Relaxed structures: I-42d CuGaSe2(110) on F-43m SiGe(110)

1 cell of CuGaSe2(110) on 2 of SiGe(110), with [1-1-1] along [1-1-2]; the film is strained by +0.2% and −1.1% in the plane and +0.3% along its normal. The learned potential PET-MAD placed the film on the substrate, for up to three pairs of terminations. DFT then relaxed up to 6 Å on each side of the interface, with the rest of the substrate held and the rest of the film rigid, and the same atoms of each slab alone.

The interface (12 Cu, 12 Ga, 24 Ge, 4 H, 24 Se and 24 Si atoms), relaxed in r2SCAN+rVV10:
100
Lattice="3.9106 5.5305 0 -3.9106 5.5305 0 0 0 60.48" pbc="T T F"
H 0.014 0.519 6.829
H -1.949 3.64 6.799
H 1.962 3.64 6.799
H 0.014 6.05 6.829
Si 0.007 1.399 8.036
Si 0.007 6.929 8.036
Ge -1.948 8.278 8.051
Ge 1.963 8.278 8.051
Si -1.95 4.153 9.97
Si 1.961 4.153 9.97
Ge -3.903 5.533 9.971
Ge 0.007 5.533 9.971
Si 0.003 1.384 11.924
Ge -1.952 2.767 11.926
Si 0.003 6.914 11.924
Ge -1.952 8.297 11.926
Ge 0 0 13.879
Si -1.955 4.148 13.879
Si 1.955 4.148 13.879
Ge 0 5.53 13.879
Si 0 1.383 15.835
Ge -1.955 2.765 15.835
Ge 1.955 2.765 15.835
Si 0 6.913 15.835
Ge 0 0 17.79
Si -1.955 4.148 17.79
Si 1.955 4.148 17.79
Ge 0 5.53 17.79
Si 0 1.383 19.745
Ge -1.955 2.765 19.745
Ge 1.955 2.765 19.745
Si 0 6.913 19.745
Ge 0 0 21.701
Si -1.955 4.148 21.701
Si 1.955 4.148 21.701
Ge 0 5.53 21.701
Si 0 1.383 23.656
Ge -1.955 2.765 23.656
Ge 1.955 2.765 23.656
Si 0 6.913 23.656
Si -1.952 4.147 25.625
Si 1.952 4.146 25.619
Ge 0.001 5.534 25.606
Ge -0.001 11.057 25.602
Si 0.004 1.394 27.539
Si -0.004 6.876 27.578
Ge -1.937 8.284 27.581
Ge 1.937 8.277 27.589
Si 1.89 4.235 29.468
Si -1.889 4.269 29.455
Ge 3.899 5.538 29.485
Ge 0.015 5.687 29.643
Ga 0.084 1.524 31.375
Se -1.976 2.988 31.508
Se 1.974 3.055 31.522
Cu -0.042 7.122 31.453
Se -0.01 0.343 33.508
Ga -1.939 4.511 33.484
Cu 1.98 4.45 33.464
Se 0.052 5.867 33.491
Se 1.962 3.096 35.445
Cu 0.026 1.703 35.471
Se -1.913 3.1 35.46
Ga 0.022 7.231 35.478
Se 0.039 0.326 37.426
Ga 1.98 4.456 37.446
Cu -1.932 4.459 37.45
Se 0.01 5.854 37.462
Ga 0.026 1.69 39.431
Se -1.945 3.088 39.415
Se 1.994 3.092 39.45
Cu 0.022 7.226 39.428
Se 0.01 0.324 41.431
Ga -1.93 4.456 41.415
Cu 1.978 4.459 41.419
Se 0.039 5.857 41.395
Cu 0.022 1.696 43.397
Se -1.917 3.092 43.419
Se 1.965 3.088 43.384
Ga 0.026 7.22 43.4
Se 0.039 0.326 45.365
Cu -1.932 4.459 45.389
Ga 1.98 4.456 45.384
Se 0.01 5.854 45.4
Ga 0.026 1.69 47.369
Se -1.945 3.088 47.353
Se 1.994 3.092 47.388
Cu 0.022 7.226 47.367
Ga -1.905 4.447 49.349
Se 0.036 5.88 49.332
Se 0.024 0.308 49.379
Cu 1.968 4.46 49.37
Se -1.877 3.037 51.308
Se 1.869 3.052 51.316
Ga -0.014 7.286 51.33
Cu -0.015 1.418 51.535
Cu -2.006 4.889 52.725
Ga 2.108 4.949 52.75
Se 0.029 5.972 53.336
Se 0.06 0.384 53.684

The strained slab of I-42d CuGaSe2(110) alone (12 Cu, 12 Ga and 24 Se atoms), relaxed in r2SCAN+rVV10:
48
Lattice="3.9106 5.5305 0 -3.9106 5.5305 0 0 0 35.84" pbc="T T F"
Se 2.022 3.144 6.644
Se -1.919 3.202 6.996
Ga 0.158 2.18 7.579
Cu -0.045 7.651 7.604
Cu 1.943 4.177 8.792
Se -0.084 0.284 9.01
Ga -1.969 4.518 8.997
Se 0.084 5.798 9.02
Se 1.983 3.069 10.948
Cu 0.017 1.691 10.957
Se -1.914 3.112 10.995
Ga 0.057 7.211 10.977
Se 0.044 0.324 12.938
Cu -1.927 4.456 12.962
Ga 1.985 4.453 12.958
Se 0.015 5.851 12.974
Ga 0.031 1.687 14.943
Se -1.941 3.086 14.926
Cu 0.027 7.224 14.94
Se 1.999 3.09 14.962
Se 0.015 0.321 16.943
Ga -1.926 4.453 16.927
Cu 1.983 4.456 16.931
Se 0.044 5.854 16.907
Cu 0.027 1.693 18.909
Se -1.912 3.09 18.931
Se 1.97 3.086 18.896
Ga 0.031 7.218 18.912
Se 0.044 0.324 20.876
Cu -1.927 4.456 20.9
Ga 1.985 4.453 20.896
Se 0.015 5.851 20.912
Ga 0.031 1.687 22.881
Se -1.941 3.086 22.865
Se 1.999 3.09 22.9
Cu 0.027 7.224 22.878
Se 0.041 5.877 24.843
Se 0.028 0.306 24.891
Ga -1.901 4.444 24.861
Cu 1.973 4.457 24.881
Se -1.872 3.034 26.819
Se 1.874 3.049 26.828
Ga -0.01 7.283 26.842
Cu -0.01 1.415 27.047
Cu -2.001 4.886 28.236
Ga 2.113 4.947 28.262
Se 0.034 5.969 28.847
Se 0.065 0.382 29.196
